Relaxed structures: amorphous SiO2/HfO2 with an oxide layer of 75% Ce and 25% Nd

Each slab has the added oxide between SiO2 below and HfO2 above. Learned potentials melted, quenched and relaxed it. DFT then relaxed only its middle, for up to 12 steps.

A slab (Ce6Hf24Nd2O111Si24), relaxed in r2SCAN:
167
Lattice="10.5 0 0 0 10.5 0 0 0 30" pbc="T T F"
O 7.487 4.775 5.431
O 4.785 4.361 5.54
O 6.222 2.207 5.703
O 2.153 3.563 5.9
O 9.976 4.324 5.864
O 9.567 6.902 5.896
Si 6.265 3.812 5.989
O 1.538 8.068 6.116
O 0.274 1.742 6.189
Si 8.825 5.439 6.193
O 9.984 9.557 6.285
O 6.051 10.086 6.263
O 8.296 1.01 6.356
Si 0.625 3.317 6.434
Si 3.409 4.463 6.423
O 2.889 5.972 6.444
O 4.306 8.141 6.52
Si 10.488 8.053 6.634
Si 6.728 1.001 6.686
Si 9.77 0.587 6.777
Si 2.859 7.511 6.884
Si 5.507 8.925 7.266
O 6.395 3.799 7.609
O 8.242 5.737 7.68
O 6.797 7.999 7.704
O 0.604 3.731 7.988
O 3.838 4.085 7.957
O 6.477 1.127 8.314
O 0.049 7.833 8.285
O 9.853 0.628 8.384
Si 7.15 6.618 8.497
O 2.609 7.785 8.468
Si 5.287 4.387 8.619
O 4.895 9.647 8.584
O 5.663 5.964 8.685
Si 0.078 2.181 8.867
O 4.057 1.541 9.094
Si 5.328 0.547 9.241
O 1.468 1.643 9.435
Si 1.25 7.67 9.386
O 7.794 7.021 9.911
O 9.549 2.684 9.997
Si 2.86 1.38 10.147
O 5.156 3.861 10.147
O 1.211 6.248 10.162
O 1.233 8.765 10.582
O 5.925 0.536 10.72
O 3.076 10.443 10.789
O 3.066 2.473 11.344
Si 4.124 3.708 11.398
O 0.742 4.04 11.411
Si 7.794 7.683 11.384
Si 10.047 2.954 11.513
O 3.172 5.073 11.464
Si 1.508 5.457 11.549
O 6.44 8.624 11.589
Si 2.28 9.351 11.69
O 9.087 8.437 11.862
Si 6.262 10.187 12.057
O 0.133 1.629 12.23
O 7.349 6.418 12.345
O 3.281 8.266 12.334
O 8.826 3.5 12.438
O 5.001 3.603 12.72
Nd 4.715 6.511 12.765
O 7.471 0.402 12.861
O 1.192 6.187 12.932
O 1.639 10.172 12.958
O 5.022 10.354 13.059
Nd 9.489 10.008 13.44
Hf 1.6 1.808 13.744
Si 9.279 3.808 13.972
Si 7.667 6.239 13.955
O 0.408 3.564 14.148
O 3.498 1.439 14.159
Ce 5.562 1.941 14.186
O 9.019 5.385 14.237
O 6.346 5.383 14.316
O 3.314 5.402 14.427
O 7.857 7.68 14.622
O 4.694 7.684 14.707
Ce 3.624 9.411 14.652
O 0.443 0.862 14.969
O 8.71 2.827 15.115
Ce 1.446 6.007 15.226
O 1.679 8.395 15.34
O 5.482 0.16 15.643
O 9.347 9.537 15.774
O 2.001 2.769 15.884
O 4.88 2.986 15.939
Ce 4.916 5.47 16.028
Hf 0.017 2.727 16.253
Hf 0.717 9.784 16.48
O 2.649 0.199 16.551
Hf 8.162 8.041 16.629
O 0.097 4.631 16.731
O 6.718 6.48 16.813
O 10.018 7.213 16.832
O 2.997 6.152 16.939
Hf 3.463 1.949 17.07
Si 5.646 10.227 17.203
O 7.211 9.798 17.507
O 0.087 1.196 17.574
O 4.765 8.918 17.587
O 4.983 0.904 18.111
O 5.023 4.897 18.197
Hf 9.991 5.956 18.411
O 8.433 4.635 18.515
O 0.873 9.452 18.453
O 8.114 7.457 18.663
O 2.412 2.413 18.822
O 1.415 5.293 18.826
Hf 6.714 5.937 18.886
Hf 3.437 5.944 18.995
Hf 1.102 0.89 19.332
O 7.977 1.631 19.564
O 5.219 7.064 19.627
Ce 8.235 10.11 19.642
O 2.796 7.703 19.71
Ce 4.534 9.141 19.809
O 10.313 7.229 19.928
O 0.007 2.344 20.077
Hf 8.459 3.48 20.212
Hf 1.384 3.862 20.198
Hf 1.1 8.522 20.286
O 2.67 10.296 20.43
O 10.066 4.745 20.625
O 3.11 4.838 20.645
O 6.893 4.779 20.563
O 6.437 10.015 20.599
O 10.287 10.216 20.614
O 1.325 3.639 22.298
O 4.827 3.635 22.297
O 8.322 3.637 22.295
O 1.329 8.888 22.302
O 4.822 8.887 22.296
O 8.324 8.886 22.299
O 1.325 0.916 22.494
O 4.823 0.915 22.495
O 8.324 0.913 22.493
O 1.325 6.167 22.493
O 4.825 6.164 22.49
O 8.325 6.165 22.493
Hf 3.075 5.052 22.779
Hf 6.574 5.052 22.779
Hf 10.074 5.053 22.78
Hf 3.073 10.301 22.784
Hf 6.572 10.302 22.781
Hf 10.074 10.303 22.783
Hf 1.324 2.389 23.883
Hf 4.824 2.389 23.883
Hf 8.323 2.39 23.88
Hf 1.326 7.637 23.885
Hf 4.825 7.638 23.881
Hf 8.325 7.638 23.884
O 3.072 1.242 24.309
O 6.574 1.244 24.305
O 10.074 1.244 24.308
O 3.075 3.684 24.255
O 6.574 3.686 24.257
O 10.071 3.685 24.254
O 3.076 6.491 24.305
O 6.575 6.493 24.305
O 10.075 6.493 24.307
O 3.078 8.934 24.261
O 6.572 8.935 24.255
O 10.073 8.934 24.258

A slab (Ce6Hf24Nd2O111Si24), relaxed in r2SCAN:
167
Lattice="10.5 0 0 0 10.5 0 0 0 30" pbc="T T F"
O 8.751 1.072 5.42
O 0.899 1.515 5.536
O 9.747 3.645 5.627
O 7.981 8.925 5.697
O 6.188 0.344 5.897
O 9.071 6.394 5.904
O 3.649 1.097 5.951
Si 9.928 2.061 6.007
Si 7.746 10.481 6.137
O 7.373 4.471 6.276
Si 8.949 4.845 6.409
Si 2.13 1.106 6.535
Si 8.864 7.868 6.579
Si 5.07 1.144 6.75
O 10.311 8.581 6.658
O 5.533 2.681 6.916
O 1.906 10.106 7.112
Si 6.373 3.944 7.426
O 9.815 1.931 7.636
O 8.029 0.079 7.743
O 2.064 2.247 7.668
O 5.334 5.141 7.767
Si 0.784 9.171 7.795
O 9.45 4.824 7.966
O 8.181 7.773 8.064
O 4.922 0.519 8.25
O 1.421 7.861 8.48
Si 9.256 0.728 8.575
O 7.304 3.575 8.72
O 10.433 10.126 8.807
O 3.167 4.187 8.917
Si 4.35 5.271 9.036
Si 2.384 2.801 9.132
O 3.718 6.763 9.115
Si 8.382 4.76 9.221
O 6.124 8.676 9.204
O 7.441 6.068 9.525
Si 7.438 7.715 9.47
Si 5.508 10.162 9.534
Si 2.133 7.001 9.612
O 0.905 3.201 9.658
O 8.862 1.287 10.021
O 1.206 5.779 10.091
O 3.095 1.813 10.164
O 6.44 0.624 10.447
O 9.328 4.548 10.535
O 5.05 5.01 10.471
O 4.29 9.717 10.576
Si 0.497 4.395 10.657
O 8.065 8.345 10.822
O 2.317 7.987 10.879
Si 7.782 1.175 11.229
Si 3.727 8.464 11.451
Si 5.378 5.764 11.854
O 4.651 7.234 11.899
O 6.949 6.075 12.027
O 0.958 3.975 12.109
Ce 3.191 1.184 12.2
O 7.789 2.472 12.183
O 8.255 0.022 12.304
Si 8.141 8.874 12.383
O 4.908 1.926 12.709
O 3.302 9.249 12.82
O 9.597 8.395 12.921
O 5.048 4.823 13.109
Ce 7.946 4.649 13.202
O 6.987 8.582 13.442
O 9.93 5.784 13.486
O 1.431 7.501 13.664
Si 10.312 7.288 13.846
O 2.71 2.34 13.87
Si 2.469 8.633 14.114
Hf 4.517 3.247 14.3
Nd 0.948 3.869 14.353
O 0.065 1.571 14.503
O 6.628 3.053 14.607
O 9.097 3.561 14.596
O 1.747 9.995 14.611
Ce 8.233 1.631 14.687
O 3.078 4.71 14.908
O 7.194 5.715 15.106
Nd 5.825 7.589 15.149
O 3.541 8.17 15.183
O 9.987 7.517 15.414
Si 0.736 0.471 15.453
O 4.662 0.605 15.523
O 9.934 10.087 15.912
O 4.795 3.398 16.347
Si 10.049 8.596 16.624
O 1.637 1.005 16.668
O 8.206 2.237 16.767
Ce 6.787 4.43 16.753
O 4.963 5.979 16.838
Ce 3.713 10.061 16.782
O 1.411 3.889 16.95
Hf 3.327 4.727 16.878
O 5.345 8.623 17.142
O 1.005 8.485 17.358
O 8.783 8.412 17.565
O 6.942 6.187 18.297
Ce 1.339 2.455 18.514
O 2.987 6.117 18.481
O 3.558 3.572 18.609
Hf 5.05 7.163 18.634
O 10.064 0.946 18.696
O 6.626 3.353 18.696
O 3.367 0.951 18.778
Hf 8.298 2.078 18.758
O 6.616 0.803 18.864
O 10.264 6.511 18.901
Hf 1.58 7.484 19.053
O 3.47 8.666 19.1
O 9.525 3.603 19.201
Hf 8.267 7.352 19.214
Hf 5.005 2.251 19.332
O 6.385 8.333 19.681
O 1.464 3.836 20.201
O 1.225 9.067 20.247
O 8.701 9.07 20.307
Hf 3.339 4.811 20.389
Hf 10.271 5.082 20.361
Hf 6.857 10.097 20.419
Hf 3.037 10.221 20.362
Hf 10.197 10.393 20.399
O 4.662 6.315 20.54
O 4.941 0.594 20.803
O 1.472 1.029 20.777
O 8.421 1.094 20.787
O 4.663 3.352 20.85
O 8.607 6.196 20.846
O 1.535 6.293 20.811
O 3.194 5.051 22.489
O 6.695 5.053 22.486
O 10.202 5.059 22.491
O 3.196 10.303 22.484
O 6.699 10.302 22.485
O 10.194 10.308 22.486
O 3.197 2.329 22.681
O 6.699 2.329 22.68
O 10.197 2.336 22.677
O 3.197 7.578 22.683
O 6.699 7.579 22.681
O 10.199 7.585 22.68
Hf 1.445 1.218 22.966
Hf 4.946 1.216 22.968
Hf 8.449 1.217 22.97
Hf 1.447 6.466 22.975
Hf 4.947 6.465 22.972
Hf 8.449 6.468 22.971
Hf 3.196 3.801 24.072
Hf 6.698 3.8 24.07
Hf 10.198 3.802 24.072
Hf 3.198 9.052 24.069
Hf 6.699 9.052 24.07
Hf 10.198 9.054 24.07
O 4.946 5.094 24.444
O 8.444 5.094 24.442
O 1.446 10.347 24.439
O 4.947 10.344 24.441
O 8.445 10.345 24.445
O 1.445 2.652 24.496
O 4.948 2.652 24.494
O 8.449 2.653 24.498
O 1.447 5.095 24.451
O 1.447 7.906 24.499
O 4.948 7.903 24.495
O 8.449 7.903 24.497

A slab (Ce6Hf24Nd2O111Si24), relaxed in r2SCAN:
167
Lattice="10.5 0 0 0 10.5 0 0 0 30" pbc="T T F"
O 8.5 3.417 5.088
O 6.526 1.433 5.607
Si 7.221 2.867 6.008
O 3.839 0.305 6.176
O 5.876 3.805 6.221
Si 9.366 3.855 6.478
Si 5.399 0.698 6.573
O 9.153 5.465 6.63
O 0.466 3.497 6.698
O 6.089 9.77 6.841
O 1.533 9.385 7.027
Si 2.679 0.043 7.324
O 3.312 3.668 7.321
O 8.234 2.994 7.36
O 7.688 7.738 7.418
Si 4.943 3.433 7.531
O 1.906 1.447 7.556
Si 1.785 3.06 7.623
O 5.182 1.82 7.763
Si 8.811 6.591 7.751
O 10.291 7.312 7.943
Si 6.584 8.789 8.008
Si 1.046 8.331 8.206
O 2.461 7.602 8.65
O 5.242 8.067 8.631
O 5.672 4.279 8.711
O 3.459 9.999 8.67
O 8.081 5.749 8.948
O 1.367 3.552 9.119
O 7.314 9.8 9.057
Si 3.756 8.474 9.202
O 0.505 9.265 9.42
Si 6.774 5.068 9.683
O 10.498 0.945 10.388
O 5.791 6.083 10.51
O 7.972 1.466 10.553
Si 7.483 10.381 10.569
Si 1.321 3.299 10.696
O 3.55 8.557 10.821
Si 10.391 9.878 10.762
O 7.631 4.335 10.889
O 10.213 3.242 11.078
O 8.828 9.535 11.077
Si 9.416 1.832 11.219
O 2.539 2.344 11.179
O 6.091 10.255 11.332
O 1.67 4.659 11.561
Nd 4.009 0.459 11.803
O 0.852 9.614 12.018
Si 5.51 5.878 12.126
O 9.754 5.862 12.087
Si 8.291 5.042 12.224
O 1.748 7.033 12.289
Si 3.146 7.837 12.281
O 4.749 4.482 12.366
Si 0.827 5.702 12.504
O 7.05 6.051 12.739
O 4.494 7.049 12.652
O 9.399 1.388 12.761
O 2.974 9.146 13.246
Ce 3.16 3.374 13.34
O 2.162 1.022 13.437
O 8.444 4.049 13.447
O 4.856 1.754 13.502
Si 1.493 10.064 13.47
O 1.148 5.081 13.991
Ce 8.735 2.056 14.672
O 0.549 9.626 14.664
O 6.758 0.298 14.871
Si 5.751 1.575 14.886
O 5.37 5.399 15.006
O 6.736 2.861 15.093
O 2.869 3.374 15.285
Ce 7.559 5.378 15.399
O 9.882 6.292 15.439
O 9.988 3.649 15.472
Si 0.359 4.999 15.502
O 7.611 7.657 15.585
O 3.048 6.605 15.959
O 4.728 1.39 16.136
Si 4.461 5.822 16.256
Nd 9.942 8.453 16.274
Ce 6.377 9.033 16.516
O 9.043 1.501 16.735
O 1.182 5.011 16.906
O 5.173 7.108 17.024
Ce 3.233 2.439 17.177
O 4.403 4.573 17.341
O 7.906 4.899 17.302
O 8.218 9.532 17.445
O 1.089 2.198 17.469
Hf 3.149 7.92 17.515
O 1.385 8.899 17.518
O 4.404 9.514 17.504
Si 10.052 1.962 17.855
O 9.65 3.19 18.929
O 3.037 6.303 18.933
O 10.012 0.741 18.99
O 2.986 0.815 19.076
Ce 1.115 4.845 19.055
O 9.778 5.952 19.12
O 6.405 0.702 19.196
O 3.015 3.489 19.24
O 6.359 5.986 19.24
O 6.399 8.706 19.231
O 6.335 3.464 19.279
Hf 8.007 4.8 19.361
O 9.917 8.742 19.355
Hf 4.724 4.797 19.48
O 2.978 8.785 19.476
Hf 1.185 9.88 19.495
Hf 8.108 9.934 19.473
Hf 4.719 10.061 19.57
Hf 6.429 2.106 20.743
Hf 2.89 2.113 20.77
Hf 9.918 2.113 20.818
O 1.177 6.236 20.834
Hf 2.912 7.312 20.842
Hf 9.866 7.294 20.767
Hf 6.395 7.351 20.773
O 1.151 0.922 20.908
O 8.238 0.955 20.898
O 4.641 1.01 21.019
O 4.604 6.199 21.01
O 8.132 6.208 20.965
O 1.079 3.46 21.116
O 8.219 3.5 21.149
O 4.635 3.522 21.205
O 1.162 8.743 21.22
O 8.115 8.732 21.195
O 4.726 8.766 21.234
O 2.903 2.349 22.884
O 6.4 2.353 22.886
O 9.906 2.356 22.882
O 2.905 7.601 22.875
O 6.405 7.604 22.879
O 9.904 7.606 22.883
O 2.904 4.875 23.071
O 6.406 4.879 23.073
O 9.903 4.883 23.08
O 2.906 10.127 23.077
O 6.407 10.132 23.072
O 9.906 10.132 23.069
Hf 1.151 3.764 23.366
Hf 4.654 3.76 23.365
Hf 8.155 3.766 23.367
Hf 1.155 9.014 23.361
Hf 4.656 9.014 23.361
Hf 8.156 9.015 23.361
Hf 2.905 1.098 24.468
Hf 6.406 1.097 24.467
Hf 9.906 1.099 24.463
Hf 2.906 6.348 24.458
Hf 6.406 6.351 24.462
Hf 9.905 6.353 24.468
O 1.151 2.391 24.84
O 4.651 2.393 24.844
O 8.157 2.391 24.837
O 1.157 7.643 24.834
O 4.654 7.643 24.833
O 8.154 7.645 24.835
O 1.157 5.202 24.891
O 4.655 5.202 24.885
O 8.153 5.203 24.896
O 1.154 10.449 24.89
O 8.156 10.45 24.889
O 4.658 10.451 24.889

A slab (Ce6Hf24Nd2O111Si24), relaxed in r2SCAN:
167
Lattice="10.5 0 0 0 10.5 0 0 0 29" pbc="T T F"
O 1.021 2.878 5.039
O 8.848 3.365 5.019
O 9.662 0.844 5.169
O 3.728 3.622 5.204
O 1.872 5.429 5.226
O 8.555 5.945 5.248
O 8.934 8.699 5.166
O 5.6 1.878 5.507
O 6.349 4.383 5.5
Si 10.038 2.383 5.559
Si 2.183 3.877 5.634
Si 7.954 4.515 5.765
O 3.03 7.819 5.853
Si 8.817 10.15 5.901
Si 5.149 3.364 5.952
Si 9.135 7.288 5.968
O 4.617 9.996 6.021
O 7.244 10.468 6.018
O 0.26 7.228 6.145
Si 1.817 6.752 6.181
Si 5.798 0.552 6.397
Si 4.233 8.568 6.688
O 5.679 7.827 6.883
O 10.024 2.492 7.186
O 2.139 3.711 7.255
O 8.223 7.359 7.326
O 8.171 4.303 7.38
O 9.385 9.998 7.402
O 4.959 3.397 7.58
O 2.187 6.271 7.692
O 5.723 0.973 7.979
Si 9.48 3.697 8.128
Si 6.803 7.678 8.052
O 0.044 4.913 8.231
O 3.749 8.803 8.202
O 1.15 9.013 8.199
O 3.157 0.935 8.255
Si 1.66 4.864 8.287
Si 4.502 1.956 8.487
Si 10.202 9.527 8.683
Si 2.601 9.875 8.695
O 6.05 6.396 8.772
O 7.021 8.867 9.112
O 10.383 0.412 9.471
O 9.601 2.941 9.624
O 2.336 4.675 9.733
Ce 4.572 5.254 9.718
O 9.533 8.441 9.659
O 4.507 2.741 9.888
Si 8.05 8.44 10.313
O 2.556 9.992 10.292
Si 10.177 1.638 10.485
O 6.749 1.176 10.704
O 7.639 6.978 10.737
O 6.351 4.575 10.817
O 1.215 1.667 11.152
Si 2.344 0.466 11.591
O 9.149 1.186 11.63
Si 7.304 5.675 11.591
O 7.931 9.398 11.575
O 4.089 6.109 11.726
Si 7.71 0.476 11.805
O 8.735 5.043 11.841
Ce 5.698 2.554 11.932
O 3.667 1.325 12.06
Nd 1.957 3.765 12.438
O 2.058 9.954 12.806
O 10.327 3.386 12.914
O 6.447 6.059 12.907
O 4.542 4.059 13.106
O 6.832 0.637 13.178
O 7.57 3.119 13.178
Si 8.921 4.078 13.152
Si 4.862 5.697 13.159
O 1.708 5.546 13.911
Ce 2.027 7.861 14.029
O 2.007 2.232 14.061
O 0.007 8.274 14.349
O 8.831 5.091 14.399
Nd 3.594 0.605 14.456
O 4.457 6.418 14.525
O 9.536 1.259 14.803
O 3.751 8.87 14.858
Ce 7.589 1.476 15.198
Hf 0.718 1.983 15.555
Ce 8.89 7.88 15.609
O 1.757 0.172 15.813
Hf 1.403 5.118 15.878
O 10.284 3.789 15.985
O 7.855 9.931 16.011
O 5.208 1.005 16.099
Si 8.882 4.885 16.085
O 2.242 6.99 16.098
O 7.739 3.522 16.182
O 10.144 6.177 16.215
O 7.686 6.194 16.27
O 2.328 3.355 16.369
Hf 4.474 7.607 16.354
O 6.222 8.129 17.166
Si 4.915 1.173 17.719
O 0.644 1.563 17.679
O 4.058 6.148 17.703
O 3.317 8.802 17.683
O 0.722 8.54 17.822
Hf 1.821 10.224 17.754
O 8.296 1.345 17.885
O 8.843 4.86 17.896
O 8.661 8.306 17.984
Hf 7.404 9.938 18.008
O 3.309 1.222 18.105
O 5.575 2.566 18.118
O 1.519 5.112 18.063
Hf 7.417 3.266 18.206
Hf 2.217 7.102 18.343
Hf 2.253 3.08 18.395
Hf 7.28 6.671 18.412
O 5.62 10.49 18.544
O 6.372 4.871 18.671
Hf 9.869 1.453 19.454
Ce 10.243 5.053 19.575
Hf 4.685 5.508 19.624
Hf 9.998 8.566 19.559
O 0.69 10.349 19.6
O 0.709 3.039 19.705
O 5.933 7.067 19.729
O 3.458 3.736 19.77
O 0.712 6.979 19.786
O 8.562 3.14 19.927
O 8.558 10.212 19.851
O 8.655 6.799 19.982
O 3.189 6.79 20.057
O 4.483 1.586 21.687
O 9.73 1.583 21.668
O 4.481 5.085 21.686
O 9.73 5.079 21.671
O 4.483 8.58 21.686
O 9.731 8.584 21.669
O 1.955 1.583 21.874
O 7.202 1.58 21.871
O 1.956 5.079 21.877
O 7.201 5.081 21.864
O 1.957 8.584 21.876
O 7.202 8.579 21.861
Hf 8.319 3.331 22.149
Hf 8.321 6.83 22.149
Hf 8.319 10.33 22.148
Hf 3.073 3.33 22.172
Hf 3.074 6.832 22.17
Hf 3.071 10.333 22.169
Hf 0.478 1.58 23.257
Hf 5.738 1.579 23.268
Hf 0.482 5.078 23.259
Hf 5.738 5.08 23.266
Hf 0.482 8.581 23.257
Hf 5.74 8.578 23.264
O 4.444 3.334 23.646
O 9.688 3.33 23.624
O 4.442 6.832 23.645
O 9.689 6.831 23.623
O 4.442 10.333 23.641
O 9.686 10.336 23.623
O 1.63 3.328 23.694
O 6.886 3.331 23.682
O 1.629 6.83 23.686
O 6.887 6.83 23.68
O 1.627 10.331 23.69
O 6.886 10.325 23.682

A slab (Ce6Hf24Nd2O111Si24), relaxed in r2SCAN:
167
Lattice="10.5 0 0 0 10.5 0 0 0 30" pbc="T T F"
O 0.058 4.29 5.363
O 0.013 8.662 5.355
O 8.322 10.027 5.434
O 9.067 2.102 5.471
O 1.52 6.485 5.606
O 8.272 7.332 5.629
O 2.605 4.09 5.728
O 2.578 8.879 5.695
O 6.614 1.457 5.753
O 8.034 4.657 5.825
Si 9.26 3.594 6.032
Si 9.034 8.709 6.005
Si 8.101 0.973 6.108
Si 1.323 4.971 6.103
Si 1.286 8.006 6.083
O 4.821 10.1 6.118
O 4.25 2.17 6.212
O 4.728 7.453 6.249
Si 3.943 8.838 6.545
Si 5.319 1.043 6.608
Si 3.852 3.66 6.64
O 4.949 4.838 6.551
Si 8.076 6.075 6.632
Si 5.199 6.271 7.255
O 6.773 6.34 7.516
O 9.481 3.463 7.649
O 9.126 8.83 7.629
O 8.233 0.871 7.73
O 1.112 4.947 7.731
O 9.29 6.03 7.714
O 1.049 8.034 7.696
O 3.565 8.89 8.124
O 5.707 0.946 8.198
O 3.523 3.583 8.2
Si 10.117 4.784 8.353
Si 10.39 8.672 8.632
O 4.507 6.543 8.702
Si 7.152 0.854 8.95
O 1.491 1.993 8.977
O 0.4 10.139 9.023
Si 3.924 7.91 9.347
Si 2.7 2.985 9.425
O 7.092 2.28 9.778
Si 0.718 0.892 9.972
O 9.895 4.861 9.956
O 2.535 7.507 10.037
O 10.443 7.752 10.015
O 7.606 10.245 10.008
O 2.064 4.24 10.206
O 3.726 2.28 10.505
O 4.713 8.743 10.46
O 9.757 1.26 10.632
Si 1.259 7.49 10.976
Si 8.541 0.319 11.249
O 1.754 0.583 11.159
Si 7.095 2.669 11.348
Si 9.495 4.666 11.533
O 8.187 3.779 11.651
Si 1.749 4.527 11.752
Ce 3.448 9.89 11.838
O 5.689 3.277 11.881
O 1.431 6.113 11.851
Si 4.161 2.776 11.997
O 7.554 1.306 12.121
O 1.42 8.589 12.147
O 9.034 9.562 12.055
O 0.307 3.913 12.201
O 9.045 5.999 12.392
O 3.083 3.923 12.518
O 4.22 1.488 13.006
O 6.36 6.011 13.274
O 4.424 9.083 13.346
Si 7.906 6.106 13.634
Ce 10.063 8.618 13.632
Nd 4.552 6.952 14.222
O 8.203 7.573 14.345
O 10.092 10.207 14.781
O 8.343 5.134 14.883
O 2.565 5.607 14.969
Hf 4.619 1.351 15.062
O 0.119 6.864 15.108
O 2.495 8.186 15.063
O 2.819 1.927 15.44
Si 1.668 6.852 15.517
O 4.96 3.316 15.713
Nd 0.732 1.224 15.986
O 6.425 1.349 16.128
O 4.503 10.111 16.146
Ce 8.73 6.438 16.526
O 4.585 6.996 16.525
O 0.891 3.504 16.639
Ce 3.008 4.019 16.618
Hf 3.231 8.669 17.035
O 1.732 7.057 17.126
O 7.19 7.979 17.055
O 1.859 10.11 17.143
Hf 6.288 3.274 17.317
O 7.062 5.232 17.298
Ce 6.481 10.093 17.429
O 8.064 2.706 17.912
O 0.014 1.2 18.219
O 2.987 2.453 18.249
Hf 5.771 6.617 18.166
O 4.826 4.62 18.285
O 4.896 8.764 18.415
O 10.144 8.379 18.518
O 2.121 5.09 18.584
O 9.892 5.442 18.563
O 5.815 1.773 18.762
Ce 0.535 3.289 18.792
Hf 0.919 10.098 19.003
Hf 0.938 6.77 19.136
O 2.37 8.459 19.099
O 7.83 10.259 19.161
O 7.517 6.9 19.488
Hf 3.942 1.561 19.77
Hf 7.773 1.947 19.773
O 4.59 6.674 19.909
O 9.322 3.243 20.092
Hf 3.437 4.904 20.149
Hf 8.78 8.58 20.106
O 2.205 0.561 20.225
Hf 8.574 5.244 20.319
Hf 4.003 8.602 20.38
O 4.975 10.373 20.563
O 4.353 3.166 20.726
O 1.724 3.611 20.654
O 6.952 3.7 20.693
O 9.924 6.925 20.704
O 10.313 9.784 20.681
O 1.963 6.323 20.882
O 7.579 1.04 21.627
O 10.25 1.521 21.944
O 2.68 9.025 21.862
O 9.896 4.794 21.991
O 7.68 5.852 22.041
O 7.852 8.683 22.096
O 4.263 5.066 22.157
O 5.167 8.44 22.238
Hf 0.77 3.235 22.402
Hf 5.755 3.548 22.423
Hf 1.056 10.39 22.438
Hf 6.197 10.286 22.506
O 5.06 1.626 22.578
Hf 0.662 6.497 22.66
O 0.204 8.465 22.774
O 2.083 1.786 22.93
Hf 6.334 6.969 23.185
Hf 8.754 1.471 23.348
O 1.698 4.692 23.409
O 7.388 2.966 23.47
Hf 8.543 4.779 23.565
Hf 3.542 8.606 23.641
Hf 8.927 8.749 23.807
O 6.265 5.042 23.872
O 2.246 7.019 23.867
O 10.075 0.021 23.959
Hf 3.669 1.376 24.011
O 9.85 3.159 23.991
Hf 3.553 5.279 23.972
O 7.577 10.427 24.014
O 9.626 6.439 24.051
O 4.861 10.187 24.131
O 2.347 10.168 24.171
O 4.631 6.992 24.405
O 4 3.326 24.486
O 7.393 7.727 24.578
